Relaxed structures: Au3Co on amorphous SiO2

The learned potential PET-MAD made the oxide and the electrode by melting and quenching. DFT then relaxed the atoms toward forces of 0.1 eV/Å.

A periodic stack of oxide and electrode (Au59Co19O68Si34), relaxed in r2SCAN:
180
Lattice="10.5 0 0 0 10.5 0 0 0 26.4466" pbc="T T T"
O 1.762 3.46 0.021
Si 5.327 1.334 0.111
Si 2.19 7.566 0.182
O 6.463 7.95 0.232
O 1.71 6.02 0.337
O 3.897 1.997 0.405
Si 4.995 8.688 0.398
O 8.958 9.082 0.413
O 8.238 3.437 0.648
Si 2.707 2.803 1.133
Si 7.849 8.145 1.095
O 6.398 1.624 1.278
O 1.793 8.559 1.403
O 8.628 6.784 1.586
Si 7.755 2.333 1.807
O 1.71 1.84 1.954
O 4.647 8.825 1.961
O 8.862 1.18 2.16
O 3.369 3.865 2.174
O 7.326 8.871 2.43
Si 1.536 9.113 2.928
O 10.458 9.605 2.938
Si 5.821 8.986 3.022
Si 8.938 6.391 3.124
O 7.366 2.985 3.252
Si 9.532 0.374 3.434
Si 1.68 1.46 3.531
O 2.312 10.439 3.516
O 10.151 5.33 3.57
O 5.8 10.431 3.716
Si 3.491 3.845 3.798
O 7.569 5.877 3.832
O 2.13 7.878 3.816
O 5.589 7.757 4.008
O 0.152 1.381 4.088
O 9.572 7.513 4.186
O 2.494 2.639 4.315
O 4.972 3.423 4.26
O 3.178 5.356 4.32
O 8.369 10.479 4.528
Si 6.483 3.003 4.627
Si 2.685 6.798 4.898
Si 6.794 0.074 5.002
Si 10.291 6.244 4.988
O 6.544 1.601 5.472
Si 7.56 5.614 5.453
Si 5.515 7.832 5.613
O 7.082 4.092 5.665
O 1.25 6.418 5.655
O 3.896 7.465 5.812
O 9.106 5.75 6.011
O 6.226 9.321 5.954
O 6.502 6.647 6.145
Au 0.916 2.488 8.389
Au 8.658 2.781 8.374
Au 1.143 7.732 8.44
Au 1.129 10.371 8.402
Au 1.034 5.127 8.638
Au 3.487 3.75 8.674
Au 8.936 7.966 8.697
Au 6.146 7.909 8.802
Au 3.619 9.065 8.753
Au 8.916 0.182 8.912
Au 5.998 2.705 8.939
Au 3.597 6.41 8.881
Au 6.036 0.069 9.053
Au 8.853 5.316 9.134
Au 6.069 5.305 9.399
Au 3.477 1.169 9.564
Co 9.697 2.367 10.613
Co 1.169 0.91 10.81
Au 0.527 8.888 10.84
Co 7.393 1.373 10.858
Au 7.661 9.057 10.923
Au 1.524 3.6 10.953
Co 7.676 3.778 11.032
Au 0.536 6.185 11.301
Au 4.149 3.321 11.517
Au 5.498 7.496 11.541
Au 3.296 9.525 11.589
Co 9.482 0.305 11.687
Au 8.202 6.375 11.716
Co 5.059 0.936 11.795
Au 3.272 5.92 11.951
Co 5.955 5.028 12.058
Co 9.744 4.141 12.156
Co 2.783 1.355 12.535
Co 6.346 2.658 12.55
Co 0.403 2.071 12.624
Co 8.546 2.26 12.613
Co 0.989 10.387 12.935
Au 7.108 10.476 13.133
Au 9.295 8.525 13.197
Au 1.512 7.87 13.369
Co 4.031 8.031 13.469
Au 2.172 3.68 13.794
Au 7.749 4.526 13.869
Co 9.575 0.729 14.038
Au 0.07 5.589 14.109
Co 9.923 3.036 14.441
Au 4.917 4.037 14.357
Au 5.199 1.34 14.496
Au 5.836 6.553 14.494
Au 3.042 10.146 14.626
Co 1.192 1.486 14.797
Co 7.736 2.048 14.807
Au 3.003 6.166 14.952
Au 5.55 9.142 15.189
Au 8.428 6.829 15.385
Au 0.505 9.526 15.496
Au 8.238 9.604 15.586
Co 9.576 1.487 16.199
Au 3.379 2.468 16.239
Au 0.592 6.887 16.442
Au 1.025 3.949 16.495
Au 8.645 3.991 16.475
Au 5.903 3.504 17.032
Au 7.045 1.079 17.266
Au 4.308 0.118 17.363
Au 3.671 5.02 17.42
Au 6.29 6.235 17.43
Au 4.044 7.836 17.383
Au 1.303 1.3 17.565
Au 6.641 8.935 17.9
Au 1.713 9.168 17.96
Au 9.458 9.925 18.106
Au 8.858 7.179 18.227
Au 9.413 2.219 18.655
Au 10.328 4.891 18.773
Au 1.922 6.566 18.782
Au 7.671 4.447 18.991
O 3.225 9.804 20.373
O 3.263 2.156 20.502
O 4.564 4.652 20.512
O 7.776 0.518 20.643
O 4.943 7.409 20.682
O 9.877 9.212 20.811
O 5.74 2.373 21.058
Si 4.437 8.925 21.077
O 5.529 10.145 21.129
Si 2.869 0.725 21.158
Si 4.329 3.184 21.207
O 1.259 0.691 21.309
Si 6.425 0.975 21.442
Si 4.855 5.958 21.475
Si 8.525 9.863 21.507
Si 0.306 10.05 21.91
O 7.462 8.806 22.134
O 6.159 5.481 22.401
O 3.577 6.022 22.491
O 9.462 0.159 22.626
O 3.644 0.712 22.616
O 3.883 8.654 22.582
O 3.796 3.478 22.732
O 1.114 9.123 22.94
O 6.983 1.204 22.957
Si 3.509 4.839 23.609
Si 4.043 9.928 23.559
Si 6.87 8.696 23.665
O 5.631 9.757 23.969
Si 6.224 5.694 24.059
O 6.211 7.304 24.066
Si 7.345 1.698 24.45
O 8.347 2.968 24.444
O 2.086 4.897 24.378
O 8.261 8.835 24.465
Si 1.366 9.353 24.524
O 4.807 5.07 24.6
O 2.871 9.982 24.694
O 7.459 5.212 25.03
O 0.11 10.19 25.13
O 5.921 1.978 25.186
O 1.37 7.95 25.285
O 8.136 0.666 25.419
Si 9.05 9.85 25.443
Si 8.56 4.1 25.597
O 10.099 4.698 25.583
Si 1.236 4.808 25.783
O 3.787 7.773 26.269
O 5.112 10.236 26.387

A periodic stack of oxide and electrode (Au59Co19O68Si34), relaxed in r2SCAN:
180
Lattice="10.5 0 0 0 10.5 0 0 0 27.3497" pbc="T T T"
O 1.797 6.146 0.035
O 3.999 0.259 0.221
O 3.025 3.829 0.696
O 5.625 8.771 0.949
O 10.376 7.769 1.14
Si 7.023 7.986 1.1
Si 0.872 6.508 1.327
O 8.165 9.069 1.44
Si 4.601 9.918 1.435
O 0.05 5.122 1.548
O 2.03 1.563 1.96
O 10.395 10.312 1.985
Si 2.777 3.024 2.106
Si 9.637 8.885 2.076
O 3.337 9.109 2.054
O 6.872 6.837 2.269
O 5.35 0.519 2.364
O 10.231 2.527 2.451
Si 0.588 1.132 2.628
O 1.785 6.978 2.596
Si 0.211 4.054 2.764
O 4.154 2.771 2.901
O 1.814 3.935 3.047
O 4.314 6.774 2.955
Si 3.078 7.835 3.019
Si 5.797 7.166 3.436
Si 4.902 1.496 3.564
O 9.408 8.318 3.588
O 5.913 8.806 3.725
O 9.964 4.805 3.95
O 0.839 0.656 4.173
O 6.128 2.132 4.421
O 3.971 0.609 4.545
O 2.976 8.5 4.494
O 8.861 2.144 4.65
O 7.595 4.401 5.042
O 6.059 6.854 5.033
Si 7.403 2.763 5.132
Si 9.178 8.2 5.196
Si 9.118 5.006 5.296
Si 6.181 8.497 5.332
Si 3.55 9.767 5.353
O 9.199 6.608 5.633
Si 0.719 0.039 5.672
O 7.726 8.811 5.71
O 10.332 9.173 5.81
O 4.936 9.224 6.107
Si 9.386 2.347 6.226
O 2.235 10.227 6.213
O 9.84 3.94 6.358
O 0 1.232 6.556
O 7.779 2.324 6.708
Au 1.917 4.603 8.621
Au 1.846 1.855 9.02
Au 4.545 4.623 9.047
Au 1.921 7.355 9.095
Au 9.789 4.716 9.167
Au 3.231 9.848 9.222
Au 4.504 1.851 9.252
Au 4.555 7.32 9.298
Au 7.208 7.273 9.379
Au 5.859 9.828 9.439
Au 0.621 9.88 9.436
Au 8.481 9.872 9.43
Au 7.16 4.569 9.451
Au 7.122 1.841 9.556
Au 9.769 1.934 9.642
Au 9.838 7.38 9.736
Co 2.922 3.413 10.723
Au 1.217 5.459 11.122
Au 5.434 3.625 11.66
Au 8.971 3.932 11.702
Au 4.07 9.046 11.842
Au 4.007 6.281 11.928
Au 7.208 8.671 11.864
Au 0.83 2.272 12.001
Au 9.956 9.439 11.985
Au 3.872 1.366 12.062
Au 6.899 5.9 12.141
Au 8.226 1.219 12.193
Au 1.596 7.608 12.748
Au 1.822 10.351 13.109
Au 3.04 3.945 13.194
Au 9.263 6.996 13.235
Au 5.861 10.403 13.486
Au 0.375 4.735 13.577
Au 7.33 3.551 13.829
Co 9.985 0.721 14.105
Co 5.107 5.25 14.091
Co 8.285 9.391 14.146
Co 4.351 7.974 14.18
Co 2.87 6.151 14.542
Au 4.919 2.421 14.603
Co 0.095 8.989 14.598
Co 7.729 1.118 14.745
Au 1.581 2.204 14.677
Au 6.812 7.173 14.711
Au 3.649 0.09 15.196
Co 0.632 6.789 15.247
Co 2.323 8.361 15.209
Au 8.861 5.165 15.512
Co 3.771 4.414 15.899
Co 4.707 6.464 15.944
Co 9.031 7.842 15.885
Co 1.102 0.084 15.99
Co 6.237 4.634 15.979
Au 9.481 2.44 16.051
Co 9.268 10.211 16.065
Au 1.075 4.381 16.223
Au 6.695 9.684 16.17
Co 6.784 2.406 16.277
Co 2.453 6.61 16.75
Co 0.641 8.46 16.815
Au 4.214 8.681 17.075
Au 2.453 2.207 17.341
Au 7.259 6.574 17.578
Au 4.906 0.898 17.725
Au 10.085 6.106 17.845
Au 7.912 3.926 18.043
Au 5.007 3.599 18.083
Au 10.298 0.818 18.214
Au 7.596 1.118 18.277
Au 9.111 8.688 18.398
Au 2.231 10.175 18.373
Au 2.438 4.744 18.585
Au 4.724 6.32 18.573
Au 6.4 8.926 18.899
Au 1.646 7.462 19.019
Au 3.916 8.648 19.91
O 0.587 3.153 20.188
Au 8.283 10.191 20.46
O 2.865 2.129 21.072
O 5.337 0.882 21.216
O 6.452 5.656 21.151
Si 1.272 2.101 21.295
O 8.939 4.257 21.32
O 0.751 0.568 21.395
Si 0.047 4.122 21.433
O 0.491 8.274 21.438
Si 4.319 2.091 21.738
O 5.026 3.52 21.715
O 0.635 5.613 21.761
Si 7.912 5.389 21.883
O 8.793 6.739 22.01
Si 10.394 6.976 22.242
Si 0.626 9.703 22.256
Si 5.682 4.829 22.378
O 0.717 3.072 22.518
Si 5.298 0.216 22.724
O 4.574 9.269 22.847
O 9.738 9.703 23.137
O 4.245 1.409 23.238
O 7.13 4.701 23.182
O 1.941 9.572 23.19
O 4.55 5.481 23.302
O 6.677 0.287 23.561
O 0.044 7.362 23.839
Si 3.301 9.028 23.863
O 3.191 7.466 24.255
Si 9.595 8.6 24.362
O 0.326 1.514 24.638
O 8.151 7.905 24.577
Si 4.242 6.298 24.67
O 5.636 7.005 25.112
Si 6.778 0.413 25.194
O 3.634 9.86 25.19
O 8.252 0.985 25.59
Si 6.9 7.873 25.61
O 10.012 9.535 25.639
Si 9.855 0.678 25.701
O 5.491 1.266 25.704
O 2.778 1.737 25.845
O 3.606 5.286 25.778
O 6.541 9.438 25.807
Si 1.227 2.184 25.874
Si 3.986 0.687 26.038
O 1.335 3.803 26.063
Si 2.449 4.758 26.816
O 0.193 1.398 26.947
O 7.349 7.266 27.04

A periodic stack of oxide and electrode (Au59Co19O68Si34), relaxed in r2SCAN:
180
Lattice="10.5 0 0 0 10.5 0 0 0 27.7787" pbc="T T T"
Si 2.854 5.166 0.014
Si 1.563 9.371 0.343
O 0.541 1.887 0.377
O 1.284 5.321 0.433
Si 0.249 6.579 0.468
O 1.072 7.917 0.799
O 6.181 8.187 1.097
O 3.692 4.355 1.159
Si 3.829 2.726 1.317
O 9.58 6.465 1.565
O 1.59 10.347 1.624
Si 1.141 1.398 1.822
O 5.112 2.112 2.068
O 2.484 2.255 2.096
O 6.916 0.058 2.243
Si 6.678 8.931 2.441
Si 6.187 1.331 2.991
O 0.019 1.549 2.982
Si 9.193 7.002 3.041
O 8.06 8.191 2.955
O 5.359 8.775 3.386
O 7.116 2.517 3.6
O 8.624 5.706 3.821
O 0.096 7.383 3.809
O 3.07 10.358 4.176
O 5.523 0.64 4.302
Si 4.608 9.8 4.404
Si 10.268 2.018 4.535
O 10.314 3.649 4.51
O 4.396 4.383 4.64
O 2.056 5.621 4.826
Si 9.325 4.849 5.008
Si 0.892 6.747 5.105
Si 7.473 2.7 5.188
O 0.983 1.309 5.34
O 8.804 1.681 5.253
Si 2.467 0.659 5.508
Si 3.467 5.386 5.627
O 3.507 1.898 5.733
O 8.068 4.121 5.72
Si 4.482 3.175 5.795
O 4.526 9.043 5.813
O 10.211 5.898 5.889
O 1.604 7.955 5.883
O 6.036 2.668 6.007
O 3.808 6.81 6.29
Si 3.106 8.429 6.475
O 2.476 10.066 6.701
O 3.689 4.223 6.839
Au 8.377 9.35 8.788
Au 3.155 8.133 8.904
Au 8.258 4.141 9.061
Au 5.507 4.205 9.144
Au 5.656 6.842 9.062
Au 0.672 9.344 9.21
Au 5.701 9.479 9.154
Au 8.406 1.494 9.302
Au 0.474 4.114 9.254
Au 5.68 1.609 9.408
Au 3.069 2.809 9.352
Au 8.374 6.775 9.364
Au 3.019 5.489 9.509
Au 0.633 1.488 9.806
Au 0.53 6.744 9.827
Au 3.234 0.132 9.935
Au 9.311 10.071 11.201
Au 6.722 5.369 11.327
Au 8.696 3.135 11.642
Au 2.72 7.561 11.611
Au 5.606 7.968 11.706
Co 1.343 10.015 11.833
Au 5.782 0.209 11.923
Au 2.895 2.003 12.025
Au 0.857 4.049 12.014
Au 3.697 4.862 12.191
Au 5.802 2.939 12.348
Co 0.158 7.945 12.252
Co 0.189 1.51 12.519
Au 9.265 5.813 12.688
Co 3.532 9.893 12.772
Au 8.049 8.414 13.03
Au 8.06 0.902 13.335
Co 10.245 9.873 13.637
Au 1.539 6.073 13.845
Co 1.77 8.657 13.785
Co 1.768 0.556 13.865
Au 6.698 6.132 13.902
Au 4.275 7.565 14.047
Au 7.947 3.509 14.255
Au 4.329 1.63 14.39
Au 1.961 3.279 14.466
Au 5.979 9.942 14.741
Au 4.66 4.441 14.767
Au 10.177 1.81 15.117
Au 9.947 7.545 15.078
Co 3.315 9.815 15.182
Au 10.105 4.761 15.619
Co 0.943 9.615 15.657
Au 8.718 10.064 15.791
Co 2.55 7.751 15.916
Co 2.086 1.138 16.086
Au 7.161 7.779 16.13
Au 6.284 2.443 16.407
Au 7.342 5.067 16.426
Co 4.743 6.544 16.363
Au 2.357 5.292 16.531
Co 3.579 2.901 16.727
Co 4.638 8.727 16.753
Co 4.255 0.647 16.864
Co 1.171 2.938 17.136
Co 4.871 4.623 17.412
Co 2.472 9.675 17.403
Au 9.024 2.738 17.543
Au 6.64 10.484 17.666
Au 0.626 7.63 17.756
Au 0.172 0.46 17.862
Co 2.575 1.421 18.289
Au 8.82 9.002 18.404
Au 0.208 4.951 18.513
Au 3.271 7.408 18.571
Au 8.448 6.352 18.698
Au 6.114 7.847 18.806
Au 4.957 2.203 18.981
Au 2.726 3.943 19.036
Au 7.031 3.987 18.977
Au 4.258 10.008 19.248
Au 4.877 5.524 19.739
O 7.88 1.203 20.474
O 10.238 2.259 21.01
O 10.361 10.097 21.056
Si 9.373 0.896 21.213
O 0.404 7.332 21.346
O 0.971 4.63 21.657
O 5.972 10.372 21.78
Si 7.094 1.052 21.94
Si 0.108 8.794 22.041
Si 0.229 3.256 22.177
Si 0.96 6.132 22.32
O 8.566 0.751 22.649
O 2.44 6.622 22.804
O 9.185 8.617 22.759
O 6.399 2.148 22.942
O 4.086 8.709 22.87
O 1.404 9.014 23.036
O 1.184 2.353 23.137
O 9.473 3.742 23.112
Si 5.362 9.655 23.133
Si 2.701 8.092 23.477
O 0.001 6.054 23.638
O 6.654 8.873 23.698
Si 8.239 8.759 24.04
O 4.91 0.358 24.13
Si 5.794 1.707 24.412
Si 9.91 4.713 24.357
Si 1.13 2.472 24.759
O 8.367 7.396 24.837
O 8.731 9.966 24.983
O 4.95 2.88 25.12
O 0.67 3.997 25.09
O 2.851 7.933 25.083
O 2.551 2.045 25.345
O 8.715 4.978 25.407
O 6.923 1.293 25.477
O 0.058 1.527 25.478
Si 7.865 0.179 26.145
Si 3.684 2.863 26.135
Si 8.591 6.455 26.092
O 5.159 8.05 26.349
O 3.127 4.348 26.415
Si 3.57 7.955 26.546
O 10.009 6.723 26.815
O 7.15 9.481 26.92
Si 10.385 0.979 26.985
O 7.346 6.738 27.078
O 0.521 9.993 27.051
O 8.797 0.919 27.225
Si 6.46 8.09 27.303
O 3.005 9.214 27.395
O 3.366 6.648 27.464
O 3.951 2.151 27.565

A periodic stack of oxide and electrode (Au59Co19O68Si34), relaxed in r2SCAN:
180
Lattice="10.5 0 0 0 10.5 0 0 0 26.6146" pbc="T T T"
Si 8.005 4.822 0.18
O 6.731 5.817 0.151
Si 5.192 6.231 0.441
O 0.741 3.614 0.623
O 9.367 5.562 0.638
O 3.289 2.834 0.734
O 9.34 10.381 0.984
O 7.806 3.588 1.21
O 1.374 6.131 1.201
Si 0.219 4.993 1.312
O 5.042 7.623 1.263
Si 4.032 8.886 1.252
O 4.552 5.077 1.362
Si 4.188 3.588 1.835
O 2.595 8.42 1.827
O 10.441 8.193 1.938
O 5.53 2.705 1.99
Si 1.364 7.445 2.16
O 4.644 10.073 2.152
Si 9.796 9.615 2.333
Si 7.01 3.092 2.525
O 10.443 4.789 2.903
O 3.283 3.742 3.164
O 8.451 9.546 3.228
O 0.45 10.332 3.211
O 7.87 1.93 3.3
O 6.778 4.271 3.63
O 7.715 7.022 3.597
O 1.375 6.882 3.692
Si 4.925 10.245 3.718
O 1.143 2.215 3.783
O 5.365 1.248 4.136
Si 7.519 8.582 4.1
Si 0.539 5.58 4.202
O 6.023 9.146 4.173
Si 2.27 3.259 4.312
Si 0.606 0.841 4.459
O 3.527 10.114 4.524
Si 8.306 1.783 4.887
O 1.534 4.551 4.966
O 9.663 1.012 5.125
O 9.798 6.043 5.136
Si 8.298 6.629 5.102
Si 7.005 4.142 5.236
O 3.116 2.379 5.364
O 8.39 3.308 5.445
Si 3.145 0.758 5.64
O 8.139 8.195 5.6
O 1.552 0.399 5.723
Si 5.684 1.623 5.706
O 7.196 1.027 5.822
O 7.244 5.622 5.822
O 5.798 3.246 5.876
O 4.538 0.817 6.556
Au 0.42 5.72 8.589
Au 8.094 8.336 8.562
Au 0.335 8.363 8.589
Au 0.258 0.501 8.725
Au 2.861 4.38 8.679
Au 5.431 5.69 8.704
Au 8.189 5.669 8.679
Au 2.899 7.013 8.728
Au 0.229 3.119 8.77
Au 8.019 0.443 8.929
Au 2.78 1.739 8.92
Au 7.911 3.065 8.886
Au 5.372 8.392 8.906
Au 2.799 9.624 9.037
Au 5.304 0.492 9.51
Au 5.232 3.155 9.521
Co 9.398 1.909 10.791
Au 7.273 7.121 10.919
Au 10.108 6.958 10.975
Au 4.528 6.671 11.21
Au 10.298 9.825 11.216
Co 0.033 3.896 11.255
Au 2.644 3.148 11.357
Au 7.956 4.557 11.39
Au 7.499 9.783 11.444
Co 2.495 0.554 11.521
Au 6.978 1.998 11.693
Au 2.163 8.478 11.735
Au 1.967 5.735 11.827
Au 4.755 9.408 11.91
Co 4.559 1.44 12.187
Co 0.642 1.686 12.195
Au 5.096 4.118 12.255
Co 9.097 0.804 13.003
Co 9.934 5.327 12.99
Co 9.278 3.092 13.074
Co 1.034 3.766 13.417
Au 9.324 7.835 13.434
Au 6.474 7.047 13.456
Au 3.733 7.235 13.785
Au 0.836 9.998 13.805
Au 2.687 1.636 13.937
Co 4.933 0.192 14.142
Co 7.51 1.843 14.227
Au 7.294 9.714 14.179
Co 5.255 2.376 14.272
Au 7.099 4.441 14.253
Co 0.192 1.926 14.552
Au 3.372 4.356 14.55
Au 1.281 6.334 14.635
Co 9.443 5.347 15.108
Co 8.996 3.15 15.495
Co 0.738 3.938 15.648
Au 2.758 9.068 15.565
Au 7.883 7.422 15.817
Au 9.065 0.476 15.882
Au 5.227 6.18 15.909
Au 0.014 8.435 15.902
Co 3.93 0.994 16.011
Co 6.259 1.086 15.973
Co 1.444 0.842 16.112
Au 5.441 9.077 16.152
Au 5.193 3.526 16.614
Au 7.668 5.007 17.197
Au 2.594 5.275 17.189
Au 10.431 2.481 17.712
Au 2.653 2.56 17.682
Au 10.372 5.295 17.703
Au 7.673 2.372 17.785
Au 3.901 7.48 18.089
Au 7.619 10.123 18.157
Au 0.039 10.237 18.172
Au 2.812 10.24 18.212
Au 6.562 7.306 18.332
Au 1.308 7.663 18.343
Au 5.149 1.399 18.361
Au 9.16 7.721 18.377
Au 5.249 9.449 19.41
O 5.394 4.759 19.685
O 3.089 3.025 20.661
O 0.298 4.045 20.717
O 7.952 4.043 20.664
Si 4.183 4.298 20.738
Si 6.525 4.815 20.924
O 2.881 5.329 20.897
O 9.453 1.845 21.095
O 0.382 9.934 21.113
Si 1.867 4.045 21.214
Si 9.352 3.461 21.298
O 6.865 6.332 21.408
O 9.087 7.768 21.471
O 5.358 4.166 21.928
Si 10.211 0.715 21.953
Si 10.081 8.87 22.103
Si 7.849 7.18 22.371
O 1.744 3.816 22.81
O 9.264 10.156 22.792
O 9.198 3.742 22.877
O 0.735 1.407 22.993
O 7.221 8.477 23.099
O 0.479 8.11 23.211
O 2.684 6.056 23.542
O 8.404 6.194 23.514
Si 1.714 4.862 24.021
Si 9.147 4.864 24.038
O 3.84 8.325 24.007
O 5.542 10.336 24.166
O 0.181 5.245 24.382
Si 6.874 9.362 24.407
Si 0.987 0.987 24.544
O 1.645 10.016 24.555
Si 3.223 7.009 24.708
Si 0.899 8.586 24.715
Si 4.687 9.239 25.03
O 8.319 4.282 25.291
O 7.917 10.176 25.287
O 10.095 0.977 25.355
O 1.932 1.953 25.372
O 2.409 4.398 25.392
O 6.052 8.385 25.434
O 1.863 7.532 25.451
O 10.088 8.81 25.623
O 4.286 6.348 25.713
Si 9.346 10.207 25.998
Si 2.064 3.187 26.388
O 3.867 9.539 26.383

A periodic stack of oxide and electrode (Au59Co19O68Si34), relaxed in r2SCAN:
180
Lattice="10.5 0 0 0 10.5 0 0 0 27.4564" pbc="T T T"
O 5.553 3.653 0.044
Si 0.571 5.364 0.166
O 1.208 1.061 0.337
Si 0.279 2.413 0.434
O 4.465 7.303 0.617
O 7.166 8.797 0.662
O 0.83 3.882 0.786
O 0.722 8.994 0.866
O 0.097 6.431 1.297
Si 5.434 4.405 1.453
O 9.623 2.205 1.568
O 6.649 5.549 1.58
O 3.941 5.002 1.663
Si 3.793 6.62 1.907
Si 0.821 7.754 1.914
O 6.197 0.094 2.115
Si 7.306 9.365 2.131
O 2.338 7.261 2.185
O 8.809 9.929 2.383
O 6.036 3.621 2.791
O 8.695 4.343 2.946
Si 9.455 2.92 3.008
Si 7.162 4.843 2.987
O 4.666 6.897 3.212
O 7.035 8.212 3.254
O 0.125 8.304 3.292
Si 5.373 0.372 3.452
Si 9.896 9.736 3.579
O 0.59 0.375 3.686
O 4.006 1.205 3.739
O 0.438 3.014 3.704
O 8.584 1.965 3.969
Si 5.994 7.211 4.05
O 4.948 9.405 3.997
O 6.872 5.836 4.227
O 6.429 0.939 4.528
Si 0.795 1.717 4.611
O 9.016 10.008 4.948
Si 3.569 1.077 5.339
Si 8.753 1.086 5.326
O 2.182 1.856 5.397
O 5.39 7.599 5.556
Si 4.846 9.128 5.606
O 10.217 1.626 5.845
O 3.453 9.999 5.86
Si 6.176 0.977 6.145
O 4.748 1.766 6.262
O 7.691 1.421 6.517
O 5.931 9.918 6.537
Au 0.551 1.687 8.049
Au 8.864 4.862 8.866
Au 8.939 7.523 8.877
Au 9.339 10.127 8.932
Au 6.246 4.237 8.967
Au 8.47 2.242 9.107
Au 6.333 6.913 9.185
Au 0.929 4.141 9.341
Au 1.006 6.871 9.325
Au 1.446 9.611 9.281
Au 2.976 1.858 9.372
Au 3.636 7.195 9.38
Au 6.742 9.582 9.378
Au 5.792 1.668 9.457
Au 3.614 4.496 9.518
Au 4.083 9.87 9.799
Co 0.498 1.454 10.45
Au 8.373 6.204 11.338
Au 8.645 0.566 11.415
Co 2.094 0.373 11.515
Au 9.543 3.321 11.531
Co 4.263 1.55 11.648
Au 5.783 5.142 11.616
Au 5.267 7.904 11.63
Co 2.505 8.372 11.634
Au 10.433 8.513 11.566
Co 6.085 10.495 11.833
Au 2.037 3.216 11.864
Au 6.721 2.554 12.114
Au 0.456 5.625 12.088
Au 3.134 5.878 12.325
Au 7.812 8.632 12.519
Co 3.934 9.976 12.568
Au 0.203 1.259 13.129
Au 4.371 3.563 13.424
Co 2.856 1.295 13.531
Au 8.153 4.535 13.512
Co 1.746 9.61 13.477
Co 5.267 1.014 13.738
Co 9.303 6.984 13.778
Co 1.107 7.436 13.818
Co 3.516 8 13.835
Co 5.676 9.157 13.925
Co 9.992 9.263 14.026
Au 7.915 0.496 14.098
Au 5.747 6.556 14.065
Au 1.786 3.378 14.826
Co 3.738 10.094 14.93
Au 6.767 2.747 15.276
Au 10.308 5.262 15.345
Au 9.576 2.463 15.368
Au 2.517 6.025 15.44
Au 7.656 8.307 15.45
Au 1.405 0.613 15.645
Co 2.149 8.541 15.635
Co 10.307 7.898 15.732
Au 4.016 2.03 15.883
Au 4.869 4.735 15.899
Au 7.584 5.568 15.917
Co 4.614 8.168 15.874
Co 9.542 10.193 16.041
Au 6.046 0.027 16.177
Au 0.54 3.64 17.633
Au 3.339 10.017 17.601
Au 8.225 3.456 17.727
Au 0.61 6.289 17.992
Au 0.822 8.926 17.977
Au 8.089 0.809 18.091
Au 0.284 1.038 18.145
Au 3.255 7.369 18.117
Au 8.629 8.688 18.089
Au 3.057 4.709 18.181
Au 5.526 3.239 18.299
Au 5.885 8.534 18.266
Au 5.682 5.9 18.368
Au 2.897 2.045 18.487
Au 8.411 6.074 18.47
Au 5.477 0.669 18.872
O 8.639 3.451 20.361
O 0.498 4.857 20.689
O 0.602 2.141 20.765
Si 10.184 3.463 20.978
O 1.792 7.312 21.645
O 1.75 10.192 21.595
Si 8.036 3.845 21.869
O 7.936 5.463 21.931
Si 1.214 5.763 21.878
O 8.903 7.897 21.929
Si 0.866 1.043 21.952
O 9.866 0.33 22.111
O 6.693 3.134 22.393
O 2.341 4.694 22.395
Si 1.665 8.769 22.437
O 9.51 3.43 22.522
Si 9.353 9.336 22.611
Si 8.938 6.463 22.733
O 10.48 5.987 22.882
O 1.64 2.054 23.063
O 4.137 2.872 23.23
O 0.253 8.823 23.285
O 7.942 9.637 23.322
Si 2.592 3.394 23.37
Si 5.699 2.586 23.575
O 2.749 8.968 23.619
O 6.03 0.993 23.788
Si 7.328 0.199 24.349
O 8.445 6.35 24.267
O 8.529 1.26 24.653
O 2.36 4.145 24.832
O 1.875 6.938 24.883
O 6.052 3.337 24.95
Si 2.326 8.512 25.118
Si 2.577 5.604 25.537
O 4.157 5.94 25.71
O 7.085 9.883 25.728
Si 8.659 6.05 25.837
O 1.286 9.534 25.861
O 6.111 7.542 26.041
O 3.667 8.541 26.003
Si 8.911 1.492 26.2
O 7.582 4.928 26.316
O 10.123 2.538 26.406
Si 6.735 3.55 26.39
O 10.071 5.44 26.356
O 8.605 7.568 26.437
Si 4.6 7.311 26.473
Si 7.29 8.503 26.564
O 9.519 0.085 26.84
O 7.6 2.233 26.83
O 2.043 5.691 27.063
Si 0.577 10.147 27.198
